Relaxed surfaces of NdF2Br (P21/m)

Miller indices refer to the conventional cell with roughly a = 6.2 Å, b = 4.0 Å, c = 6.9 Å, beta = 110.4°. A slab's termination, or an adsorbate's site, needn't be the most stable one. Unless it was free, the lattice is the bulk crystal's, which may come from another functional.

A (001) slab (6 Br, 12 F and 6 Nd atoms), relaxed in r2SCAN+rVV10:
24
Lattice="3.912 0 0 0 6.0671 0 0 0 33.5512" pbc="T T F"
Br 0.978 2.413 7.641
Nd 2.934 1.513 9.648
F 0.978 6.046 9.617
F 2.934 3.801 10.195
F 0.978 2.246 10.881
Nd 0.978 4.568 11.432
F 2.934 6.017 11.424
Br 2.934 3.225 13.32
Br 0.978 0.184 13.993
F 0.978 3.45 15.882
Nd 2.934 4.907 15.881
F 2.934 1.158 16.449
F 0.978 5.667 17.102
Nd 0.978 1.917 17.671
F 2.934 3.375 17.67
Br 2.934 0.574 19.558
Br 0.978 3.599 20.231
F 0.978 0.807 22.127
Nd 2.934 2.257 22.119
F 2.934 4.578 22.671
F 0.978 3.024 23.356
F 2.934 0.779 23.934
Nd 0.978 5.311 23.904
Br 2.934 4.412 25.91
